Relaxed structures from a DFT study of the Σ3 (33-2)/(-1 -1 14)[1-10] asymmetric tilt grain boundary in bcc W

They can include metastable forms and reference structures, such as a clean host or a free molecule. Learned potentials proposed many of the starting structures, and made any amorphous part.

One form of the boundary (W117), relaxed in r2SCAN:
117
Lattice="4.4816 0 0 0 15.7655 -0.015 2.2408 2.8902 26.696" pbc="T T T"
W 2.241 2.627 0.003
W 2.241 7.883 0
W 2.241 13.113 0
W 4.482 4.058 0.671
W 4.482 9.317 0.678
W 4.482 14.574 0.68
W 2.241 0.242 1.353
W 2.241 5.492 1.355
W 2.241 10.75 1.354
W 4.482 1.671 2.032
W 4.482 6.926 2.027
W 4.482 12.183 2.027
W 2.241 3.108 2.705
W 2.241 8.353 2.703
W 2.241 13.618 2.694
W 4.482 4.537 3.365
W 4.482 9.798 3.376
W 4.482 15.041 3.387
W 2.241 0.727 4.043
W 2.241 11.225 4.024
W 2.241 5.965 4.054
W 4.482 2.132 4.718
W 4.482 7.413 4.712
W 4.482 12.656 4.759
W 2.241 3.568 5.446
W 2.241 8.821 5.399
W 2.241 14.158 5.372
W 4.482 5.095 6.018
W 4.482 10.224 6.097
W 4.482 15.526 6.08
W 2.241 11.93 6.635
W 2.241 6.442 6.749
W 2.241 1.115 6.812
W 4.482 2.906 7.315
W 4.482 7.764 7.51
W 2.241 9.744 7.952
W 4.482 12.102 8.11
W 2.241 14.377 8.21
W 4.482 16.492 8.613
W 2.241 3.038 8.782
W 4.482 5.304 8.879
W 2.241 7.474 9.265
W 4.482 9.733 9.44
W 2.241 11.954 9.642
W 4.482 14.154 9.836
W 2.241 16.393 10.081
W 4.482 2.873 10.318
W 2.241 5.094 10.482
W 4.482 7.31 10.755
W 2.241 9.558 11.018
W 4.482 11.788 11.223
W 2.241 14.009 11.443
W 4.482 16.237 11.675
W 2.241 2.705 11.89
W 4.482 4.936 12.102
W 2.241 7.153 12.344
W 4.482 9.39 12.562
W 2.241 11.631 12.797
W 4.482 13.854 13.022
W 2.241 16.082 13.232
W 4.482 2.548 13.467
W 2.241 4.777 13.677
W 4.482 6.999 13.902
W 2.241 9.24 14.136
W 4.482 11.477 14.354
W 2.241 13.694 14.596
W 4.482 15.926 14.809
W 2.241 2.393 15.023
W 4.482 4.621 15.256
W 2.241 6.843 15.475
W 4.482 9.072 15.68
W 2.241 11.32 15.944
W 4.482 13.536 16.217
W 2.241 15.757 16.381
W 4.482 2.237 16.618
W 2.241 4.476 16.863
W 4.482 6.676 17.057
W 2.241 8.898 17.259
W 4.482 11.156 17.433
W 2.241 13.327 17.82
W 4.482 15.592 17.917
W 2.241 2.139 18.086
W 4.482 4.253 18.489
W 2.241 6.528 18.589
W 4.482 8.886 18.746
W 2.241 10.866 19.189
W 2.241 15.724 19.384
W 4.482 17.515 19.887
W 4.482 12.188 19.95
W 4.482 6.7 20.063
W 2.241 3.104 20.619
W 2.241 8.406 20.601
W 2.241 13.535 20.681
W 4.482 4.472 21.327
W 4.482 9.809 21.299
W 4.482 15.062 21.253
W 2.241 5.974 21.94
W 2.241 11.217 21.986
W 2.241 16.498 21.981
W 4.482 12.665 22.645
W 4.482 7.405 22.675
W 4.482 17.903 22.656
W 2.241 3.589 23.311
W 2.241 8.833 23.323
W 2.241 14.093 23.334
W 4.482 5.013 24.005
W 4.482 10.277 23.996
W 4.482 15.522 23.994
W 2.241 6.447 24.672
W 2.241 11.704 24.672
W 2.241 16.959 24.666
W 4.482 7.88 25.344
W 4.482 13.138 25.344
W 4.482 18.389 25.345
W 2.241 4.056 26.019
W 2.241 9.313 26.021
W 2.241 14.572 26.028

One form of the boundary (W121), relaxed in r2SCAN:
121
Lattice="4.4816 0 0 0 15.7655 -0.0082 2.2408 1.3213 27.6002" pbc="T T T"
W 3.361 3.34 0.338
W 3.361 8.601 0.337
W 3.361 13.859 0.335
W 1.12 4.776 1.019
W 1.12 10.026 1.009
W 1.12 15.295 1
W 3.361 0.955 1.704
W 3.361 6.209 1.683
W 3.361 11.465 1.689
W 1.12 12.898 2.33
W 1.12 2.396 2.358
W 1.12 7.639 2.363
W 3.361 3.804 3.036
W 3.361 9.078 3.043
W 3.361 14.335 3.07
W 1.12 5.247 3.712
W 1.12 10.511 3.697
W 1.12 15.825 3.698
W 3.361 1.428 4.398
W 3.361 6.703 4.368
W 3.361 11.915 4.394
W 1.12 13.582 4.954
W 1.12 8.106 5.077
W 1.12 2.817 5.15
W 3.361 4.413 5.658
W 3.361 9.479 5.789
W 1.12 11.393 6.275
W 1.12 5.717 6.406
W 3.361 13.761 6.434
W 1.12 16.043 6.519
W 3.361 2.284 6.964
W 3.361 7.046 7.182
W 1.12 9.123 7.601
W 3.361 11.406 7.768
W 1.12 13.627 7.963
W 3.361 15.795 8.167
W 1.12 2.303 8.398
W 3.361 4.592 8.54
W 1.12 6.808 8.896
W 3.361 9.028 9.11
W 1.12 11.244 9.346
W 3.361 13.464 9.56
W 1.12 15.699 9.751
W 3.361 2.166 9.957
W 1.12 4.394 10.116
W 3.361 6.617 10.399
W 1.12 8.852 10.683
W 3.361 11.08 10.903
W 1.12 13.315 11.132
W 3.361 15.549 11.319
W 1.12 2.012 11.533
W 3.361 4.233 11.745
W 1.12 6.456 11.986
W 3.361 8.692 12.234
W 1.12 10.93 12.477
W 3.361 13.159 12.7
W 1.12 15.385 12.906
W 3.361 1.849 13.115
W 1.12 4.074 13.306
W 3.361 6.3 13.552
W 1.12 8.536 13.8
W 3.361 10.773 14.048
W 5.602 12.998 14.295
W 3.361 15.223 14.486
W 5.602 1.687 14.695
W 3.361 3.913 14.901
W 5.602 6.143 15.124
W 3.361 8.381 15.367
W 5.602 10.616 15.615
W 3.361 12.839 15.856
W 5.602 15.06 16.068
W 3.361 1.523 16.281
W 5.602 3.757 16.469
W 3.361 5.993 16.698
W 5.602 8.221 16.918
W 3.361 10.455 17.202
W 5.602 12.679 17.485
W 3.361 14.907 17.644
W 5.602 1.374 17.85
W 3.361 3.609 18.04
W 5.602 5.829 18.255
W 3.361 8.044 18.491
W 5.602 10.265 18.704
W 3.361 12.481 19.06
W 5.602 14.77 19.203
W 3.361 1.277 19.434
W 5.602 3.445 19.638
W 3.361 5.667 19.833
W 5.602 7.95 20
W 3.361 10.026 20.419
W 3.361 14.789 20.637
W 5.602 1.029 21.082
W 3.361 3.312 21.167
W 5.602 11.356 21.195
W 5.602 5.68 21.326
W 3.361 7.593 21.811
W 3.361 12.66 21.943
W 5.602 8.967 22.524
W 5.602 14.256 22.451
W 5.602 3.491 22.647
W 3.361 5.157 23.207
W 3.361 10.37 23.233
W 3.361 15.644 23.203
W 5.602 1.248 23.903
W 5.602 6.561 23.903
W 5.602 11.826 23.889
W 3.361 2.738 24.531
W 3.361 7.995 24.558
W 3.361 13.269 24.565
W 5.602 9.434 25.238
W 5.602 14.676 25.243
W 5.602 4.174 25.27
W 3.361 5.608 25.912
W 3.361 10.864 25.918
W 3.361 16.118 25.897
W 5.602 1.777 26.601
W 5.602 7.046 26.591
W 5.602 12.297 26.582
W 3.361 3.213 27.266
W 3.361 8.472 27.264
W 3.361 13.732 27.263

One form of the boundary (W119), relaxed in r2SCAN:
119
Lattice="4.4816 0 0 0 15.7655 -0.0108 2.2408 -3.1548 27.167" pbc="T T T"
W 3.361 11.248 0.293
W 3.361 0.715 0.361
W 3.361 5.958 0.372
W 1.12 7.396 1.01
W 1.12 12.68 0.968
W 1.12 2.133 1.054
W 3.361 3.558 1.742
W 3.361 8.849 1.654
W 3.361 14.105 1.678
W 1.12 10.293 2.292
W 1.12 -0.235 2.38
W 1.12 4.988 2.409
W 3.361 6.441 3.049
W 3.361 11.74 2.994
W 3.361 1.166 3.097
W 1.12 7.889 3.641
W 1.12 13.168 3.664
W 1.12 2.591 3.78
W 3.361 9.356 4.335
W 3.361 4.009 4.458
W 3.361 14.548 4.462
W 1.12 10.893 4.937
W 1.12 0.216 5.1
W 1.12 5.471 5.086
W 3.361 6.95 5.717
W 3.361 12.154 5.745
W 3.361 1.586 5.839
W 1.12 8.752 6.149
W 1.12 13.691 6.406
W 1.12 2.936 6.513
W 3.361 4.583 7.119
W 1.12 6.72 7.507
W 3.361 9.106 7.559
W 1.12 11.371 7.695
W 3.361 13.727 7.938
W 1.12 0.234 8.003
W 3.361 2.303 8.451
W 1.12 4.492 8.757
W 3.361 6.738 8.953
W 1.12 8.994 9.104
W 3.361 11.266 9.209
W 1.12 13.494 9.469
W 3.361 -0.058 9.687
W 1.12 2.131 9.966
W 3.361 4.346 10.271
W 1.12 6.603 10.509
W 3.361 8.86 10.663
W 1.12 11.103 10.855
W 3.361 13.323 11.066
W 1.12 -0.241 11.303
W 3.361 1.961 11.579
W 1.12 4.194 11.828
W 3.361 6.453 12.037
W 1.12 8.71 12.224
W 3.361 10.943 12.412
W 1.12 13.155 12.669
W 3.361 -0.404 12.899
W 1.12 1.809 13.14
W 3.361 4.043 13.381
W 1.12 6.296 13.582
W 3.361 8.549 13.784
W 5.602 10.784 14.025
W 3.361 12.996 14.266
W 5.602 -0.563 14.496
W 3.361 1.649 14.753
W 5.602 3.883 14.941
W 3.361 6.14 15.128
W 5.602 8.398 15.336
W 3.361 10.631 15.586
W 5.602 12.833 15.862
W 3.361 -0.731 16.098
W 5.602 1.489 16.31
W 3.361 3.732 16.502
W 5.602 5.989 16.656
W 3.361 8.246 16.894
W 5.602 10.461 17.199
W 3.361 12.65 17.477
W 5.602 -0.902 17.696
W 3.361 1.327 17.956
W 5.602 3.598 18.061
W 3.361 5.854 18.212
W 5.602 8.101 18.407
W 3.361 10.289 18.714
W 3.361 -1.135 19.227
W 5.602 12.358 19.162
W 5.602 1.221 19.47
W 3.361 3.486 19.606
W 5.602 5.873 19.658
W 3.361 8.009 20.046
W 5.602 9.656 20.652
W 5.602 -1.099 20.759
W 5.602 3.84 21.016
W 3.361 11.006 21.326
W 3.361 0.438 21.419
W 3.361 5.642 21.447
W 5.602 7.122 22.079
W 5.602 12.376 22.065
W 5.602 1.699 22.228
W 3.361 -1.956 22.703
W 3.361 8.583 22.707
W 3.361 3.236 22.83
W 5.602 10.001 23.385
W 5.602 -0.576 23.5
W 5.602 4.704 23.524
W 3.361 6.151 24.116
W 3.361 11.426 24.068
W 3.361 0.852 24.17
W 5.602 7.605 24.756
W 5.602 12.827 24.785
W 5.602 2.299 24.873
W 3.361 9.034 25.423
W 3.361 -1.513 25.487
W 3.361 3.743 25.511
W 5.602 10.459 26.111
W 5.602 -0.088 26.197
W 5.602 5.196 26.155
W 3.361 6.634 26.793
W 3.361 11.878 26.804
W 3.361 1.344 26.872

One form of the boundary (W232), relaxed in r2SCAN:
232
Lattice="8.9633 0 -0.0035 4.4816 15.7655 -0.0088 2.2533 3.3038 26.4624" pbc="T T T"
W 2.238 2.633 0.012
W 6.725 2.633 0.012
W 2.241 7.883 0
W 6.722 7.883 0
W 6.71 13.121 -0.01
W 11.196 13.121 -0.01
W 4.482 4.067 0.682
W 8.963 4.067 0.695
W 4.482 9.311 0.67
W 8.963 9.309 0.673
W 4.482 14.575 0.666
W 8.963 14.574 0.669
W 2.238 0.245 1.348
W 6.725 0.245 1.348
W 6.722 10.739 1.341
W 11.204 10.739 1.342
W 2.236 5.496 1.368
W 6.727 5.496 1.369
W 4.482 1.676 2.025
W 8.963 1.682 2.044
W 4.482 6.924 2.04
W 4.482 12.18 2.009
W 8.963 12.177 2.011
W 8.963 6.917 2.053
W 2.232 3.113 2.716
W 6.732 3.113 2.716
W 6.727 8.345 2.718
W 11.2 8.345 2.717
W 6.722 13.622 2.663
W 11.205 13.622 2.664
W 4.482 4.544 3.369
W 8.963 4.522 3.425
W 4.482 9.791 3.37
W 8.963 9.788 3.373
W 4.482 15.054 3.376
W 8.963 15.06 3.358
W 2.225 0.737 4.023
W 6.739 0.737 4.024
W 6.724 11.223 3.999
W 11.203 11.223 3.999
W 2.229 5.952 4.09
W 6.734 5.952 4.09
W 4.482 2.151 4.689
W 4.482 7.404 4.741
W 4.482 12.667 4.706
W 8.964 12.679 4.715
W 8.963 2.116 4.824
W 8.963 7.361 4.775
W 6.739 14.203 5.328
W 11.188 14.201 5.33
W 2.214 3.556 5.429
W 6.749 3.556 5.429
W 6.727 8.823 5.402
W 11.2 8.823 5.402
W 4.482 5.078 6.04
W 8.964 15.578 6.036
W 4.482 10.253 6.081
W 8.964 10.254 6.074
W 13.445 15.473 6.109
W 8.964 4.919 6.183
W 6.725 12.023 6.557
W 11.204 12.018 6.557
W 2.234 1.178 6.794
W 6.729 1.179 6.795
W 6.747 6.346 6.803
W 2.218 6.351 6.801
W 4.479 2.899 7.248
W 4.482 7.837 7.473
W 8.963 7.851 7.479
W 6.723 9.925 7.892
W 11.204 9.923 7.894
W 4.482 12.294 7.994
W 8.965 12.27 8.002
W 6.732 14.542 8.127
W 11.197 14.542 8.129
W 8.967 1.109 8.406
W 2.103 3.398 8.447
W 6.855 3.386 8.457
W 8.964 16.604 8.564
W 4.48 5.464 8.812
W 8.965 5.54 8.833
W 6.718 7.68 9.175
W 11.21 7.679 9.177
W 4.482 9.915 9.353
W 8.964 9.918 9.357
W 6.718 12.153 9.54
W 11.21 12.152 9.54
W 8.965 14.327 9.747
W 13.445 14.41 9.661
W 6.694 16.615 9.96
W 11.235 16.615 9.962
W 8.963 3.122 10.147
W 4.483 3.071 10.16
W 2.246 5.304 10.381
W 6.719 5.304 10.373
W 4.482 7.508 10.663
W 8.964 7.521 10.676
W 6.721 9.764 10.927
W 11.208 9.763 10.929
W 4.483 12.014 11.102
W 8.965 11.999 11.12
W 6.712 14.24 11.32
W 11.217 14.24 11.323
W 13.445 16.472 11.544
W 8.965 16.45 11.57
W 2.239 2.916 11.73
W 6.726 2.919 11.726
W 4.482 5.122 11.982
W 8.965 5.136 11.994
W 6.719 7.357 12.24
W 11.209 7.354 12.244
W 4.481 9.604 12.45
W 8.966 9.602 12.455
W 6.721 11.851 12.674
W 11.208 11.855 12.68
W 8.967 14.08 12.905
W 13.444 14.089 12.887
W 6.722 16.301 13.129
W 11.208 16.305 13.126
W 4.48 2.753 13.339
W 8.966 2.757 13.336
W 2.244 4.969 13.578
W 6.721 4.977 13.56
W 4.48 7.202 13.785
W 8.967 7.207 13.791
W 6.722 9.456 14.01
W 11.207 9.453 14.015
W 4.479 11.704 14.221
W 8.969 11.7 14.225
W 6.723 13.922 14.47
W 11.206 13.935 14.483
W 8.961 16.138 14.739
W 13.449 16.142 14.734
W 2.242 2.586 14.921
W 6.723 2.608 14.895
W 4.471 4.818 15.142
W 8.976 4.817 15.145
W 6.723 7.058 15.345
W 11.205 7.043 15.363
W 4.48 9.294 15.536
W 8.967 9.294 15.538
W 6.724 11.536 15.789
W 11.206 11.549 15.801
W 8.969 13.753 16.092
W 13.442 13.754 16.083
W 6.725 15.936 16.318
W 11.205 15.986 16.305
W 4.453 2.443 16.503
W 8.994 2.443 16.504
W 6.723 4.73 16.718
W 2.242 4.648 16.804
W 4.478 6.905 16.925
W 8.97 6.905 16.925
W 6.724 9.139 17.107
W 11.205 9.142 17.111
W 4.478 11.378 17.287
W 8.97 11.377 17.29
W 6.723 13.518 17.631
W 11.208 13.593 17.652
W 6.724 2.454 17.9
W 8.833 15.671 18.007
W 13.585 15.659 18.018
W 6.721 17.948 18.059
W 4.491 4.516 18.336
W 8.956 4.515 18.338
W 6.723 6.788 18.462
W 11.206 6.764 18.471
W 4.483 9.134 18.571
W 8.964 9.132 18.572
W 6.724 11.207 18.985
W 11.206 11.22 18.992
W 11.209 16.158 19.217
W 8.941 12.711 19.662
W 13.47 12.706 19.663
W 8.958 17.878 19.669
W 13.454 17.88 19.671
W 4.484 7.039 19.908
W 8.963 7.035 19.907
W 6.724 14.139 20.281
W 6.724 3.48 20.428
W 2.243 3.584 20.356
W 6.724 8.803 20.391
W 11.206 8.805 20.384
W 11.206 13.98 20.425
W 8.939 15.502 21.036
W 13.474 15.501 21.035
W 4.5 4.856 21.135
W 8.949 4.855 21.137
W 4.488 10.234 21.063
W 8.961 10.234 21.062
W 6.725 16.941 21.641
W 6.724 6.379 21.75
W 6.725 11.697 21.69
W 11.206 11.653 21.724
W 11.206 6.39 21.759
W 11.206 16.906 21.776
W 8.954 13.106 22.374
W 13.459 13.105 22.375
W 8.949 18.321 22.441
W 13.463 18.32 22.441
W 4.485 7.834 22.466
W 8.964 7.834 22.465
W 6.725 14.535 23.04
W 6.724 3.998 23.107
W 11.206 4.003 23.088
W 6.725 9.269 23.091
W 11.206 9.267 23.094
W 11.206 14.513 23.095
W 4.488 10.713 23.747
W 8.961 10.713 23.747
W 8.956 15.944 23.748
W 13.456 15.944 23.748
W 4.483 5.436 23.801
W 8.965 5.436 23.802
W 6.725 12.14 24.412
W 11.206 12.133 24.425
W 6.724 17.375 24.421
W 11.206 17.382 24.439
W 6.725 6.88 24.454
W 11.206 6.878 24.455
W 4.483 8.319 25.123
W 8.966 8.319 25.123
W 8.961 13.562 25.096
W 13.451 13.562 25.097
W 8.963 18.813 25.117
W 13.45 18.813 25.117
W 6.725 4.483 25.796
W 11.206 4.482 25.798
W 6.725 9.749 25.791
W 11.206 9.747 25.795
W 6.725 14.99 25.77
W 11.206 14.991 25.783
